Relaxed structures: Cmcm DyCl3(010) on P-3m1 Ge2Sb2Te5(0001)

2 cells of DyCl3(010) on 4 of Ge2Sb2Te5(0001), with [100] along [1-100]; the film is strained by +0.3% and −2.7% in the plane and +1.7% along its normal. The learned potential PET-MAD placed the film on the substrate, for up to three pairs of terminations. DFT then relaxed up to 6 Å on each side of the interface, with the rest of the substrate held and the rest of the film rigid, and the same atoms of each slab alone.

The interface (48 Cl, 16 Dy, 16 Ge, 16 Sb and 40 Te atoms), relaxed in r2SCAN+rVV10:
136
Lattice="0 7.3495 0 -8.4865 0 0 0 0 71.68" pbc="T T F"
Te -6.362 1.227 7.569
Te -2.118 1.227 7.569
Te -8.483 4.902 7.569
Te -4.24 4.902 7.569
Sb -8.481 0.004 9.275
Sb -4.238 0.004 9.275
Sb -6.359 3.679 9.275
Sb -2.116 3.679 9.275
Te -8.485 2.452 11.291
Te -4.241 2.452 11.291
Te -6.363 6.127 11.291
Te -2.12 6.127 11.291
Ge -6.365 1.225 12.951
Ge -2.122 1.225 12.951
Ge -4.243 4.9 12.951
Ge 0 4.9 12.951
Te -4.243 0 14.67
Te 0 0 14.67
Te -6.365 3.675 14.67
Te -2.122 3.675 14.67
Ge -4.243 2.45 16.388
Ge 0 2.45 16.388
Ge -6.365 6.125 16.388
Ge -2.122 6.125 16.388
Te -6.365 1.225 18.048
Te -2.122 1.225 18.048
Te -4.243 4.9 18.048
Te 0 4.9 18.048
Sb -4.243 0 20.077
Sb 0 0 20.077
Sb -6.365 3.675 20.077
Sb -2.122 3.675 20.077
Te -4.243 2.45 21.78
Te 0 2.45 21.78
Te -6.365 6.125 21.78
Te -2.122 6.125 21.78
Te -6.365 1.225 24.89
Te -2.122 1.225 24.89
Te -4.243 4.9 24.89
Te 0 4.9 24.89
Sb -4.243 0 26.593
Sb 0 0 26.593
Sb -6.365 3.675 26.593
Sb -2.122 3.675 26.593
Te -4.243 2.45 28.622
Te 0 2.45 28.622
Te -6.365 6.125 28.622
Te -2.122 6.125 28.622
Ge -6.365 1.225 30.281
Ge -2.122 1.225 30.281
Ge -4.243 4.9 30.281
Ge 0 4.9 30.281
Te -4.243 0 32
Te 0 0 32
Te -6.365 3.675 32
Te -2.122 3.675 32
Ge -4.243 2.45 33.719
Ge 0 2.45 33.719
Ge -6.365 6.125 33.719
Ge -2.122 6.125 33.719
Te -6.361 1.231 35.4
Te -2.121 1.224 35.402
Te -4.245 4.899 35.401
Te -0.005 4.906 35.4
Sb -8.483 0.016 37.405
Sb -4.245 0.019 37.398
Sb -6.371 3.691 37.402
Sb -2.123 3.695 37.397
Te -4.26 2.461 39.094
Te -0.003 2.461 39.121
Te -6.363 6.134 39.123
Te -2.107 6.136 39.097
Cl -3.226 0.63 42.217
Cl -3.228 4.307 42.217
Cl -5.933 2.469 42.925
Cl -0.52 6.143 42.926
Cl -0.539 2.469 42.957
Cl -5.914 6.143 42.959
Dy -3.227 2.469 44.088
Dy -3.228 6.143 44.09
Dy -7.47 0.631 44.265
Dy -7.47 4.306 44.265
Cl -4.786 0.638 45.398
Cl -1.668 0.626 45.397
Cl -4.786 4.3 45.398
Cl -1.668 4.311 45.397
Cl -7.471 2.469 46.151
Cl -7.47 6.143 46.151
Cl -3.228 2.469 48.177
Cl -3.228 6.143 48.177
Cl -5.918 0.635 48.92
Cl -0.536 0.63 48.918
Cl -5.918 4.31 48.92
Cl -0.536 4.305 48.918
Dy -3.227 0.632 50.06
Dy -3.227 4.307 50.06
Dy -7.471 2.47 50.23
Dy -7.471 6.145 50.23
Cl -4.779 2.467 51.371
Cl -1.675 2.473 51.372
Cl -4.779 6.141 51.371
Cl -1.675 6.148 51.372
Cl -7.469 0.632 52.113
Cl -7.469 4.307 52.113
Cl -3.228 0.631 54.176
Cl -3.228 4.306 54.176
Cl -5.918 2.473 54.919
Cl -0.536 2.467 54.917
Cl -5.918 6.147 54.919
Cl -0.536 6.142 54.917
Dy -3.227 2.469 56.06
Dy -3.227 6.144 56.06
Dy -7.471 0.633 56.229
Dy -7.471 4.307 56.229
Cl -4.779 0.629 57.37
Cl -1.675 0.636 57.371
Cl -4.779 4.304 57.37
Cl -1.675 4.31 57.371
Cl -7.469 2.47 58.112
Cl -7.469 6.144 58.112
Cl -3.228 2.47 60.138
Cl -3.228 6.144 60.138
Cl -5.921 0.632 60.908
Cl -0.537 0.632 60.906
Cl -5.921 4.307 60.908
Cl -0.537 4.307 60.906
Dy -3.232 0.633 62.015
Dy -3.232 4.308 62.015
Dy -7.475 2.47 62.236
Dy -7.475 6.145 62.236
Cl -4.767 2.47 63.366
Cl -1.688 2.47 63.361
Cl -4.767 6.145 63.366
Cl -1.688 6.145 63.361
Cl -7.473 0.633 64.114
Cl -7.473 4.307 64.114

The strained slab of Cmcm DyCl3(010) alone (48 Cl and 16 Dy atoms), relaxed in r2SCAN+rVV10:
64
Lattice="0 7.3495 0 -8.4865 0 0 0 0 35.84" pbc="T T F"
Cl -3.23 0.635 6.959
Cl -3.229 4.31 6.959
Cl -5.928 2.472 7.708
Cl -0.53 2.471 7.707
Cl -5.928 6.146 7.708
Cl -0.53 6.147 7.707
Dy -3.23 2.473 8.836
Dy -3.23 6.147 8.836
Dy -7.472 0.634 9.04
Dy -7.473 4.309 9.04
Cl -4.784 0.635 10.155
Cl -1.673 0.635 10.154
Cl -4.784 4.31 10.155
Cl -1.672 4.31 10.154
Cl -7.472 2.472 10.922
Cl -7.472 6.146 10.922
Cl -3.227 2.471 12.953
Cl -3.227 6.146 12.953
Cl -5.918 0.638 13.696
Cl -0.536 0.633 13.694
Cl -5.918 4.313 13.696
Cl -0.536 4.308 13.694
Dy -3.226 0.635 14.837
Dy -3.226 4.31 14.837
Dy -7.471 2.473 15.006
Dy -7.471 6.147 15.006
Cl -4.779 2.469 16.147
Cl -1.674 2.476 16.148
Cl -4.779 6.144 16.147
Cl -1.674 6.151 16.148
Cl -7.468 0.635 16.889
Cl -7.468 4.31 16.889
Cl -3.227 0.634 18.953
Cl -3.227 4.309 18.953
Cl -5.918 2.475 19.696
Cl -0.536 2.47 19.694
Cl -5.918 6.15 19.696
Cl -0.536 6.145 19.694
Dy -3.226 2.472 20.836
Dy -3.226 6.147 20.836
Dy -7.471 0.635 21.005
Dy -7.471 4.31 21.005
Cl -4.779 0.632 22.147
Cl -1.674 0.638 22.148
Cl -4.779 4.307 22.147
Cl -1.674 4.313 22.148
Cl -7.468 2.472 22.889
Cl -7.468 6.147 22.889
Cl -3.228 2.473 24.915
Cl -3.228 6.147 24.915
Cl -5.92 0.635 25.685
Cl -0.537 0.635 25.682
Cl -5.92 4.31 25.685
Cl -0.537 4.309 25.682
Dy -3.231 0.636 26.791
Dy -3.231 4.311 26.791
Dy -7.475 2.473 27.012
Dy -7.475 6.148 27.012
Cl -4.766 2.473 28.143
Cl -1.687 2.473 28.137
Cl -4.766 6.148 28.143
Cl -1.687 6.148 28.137
Cl -7.472 0.635 28.89
Cl -7.472 4.31 28.89
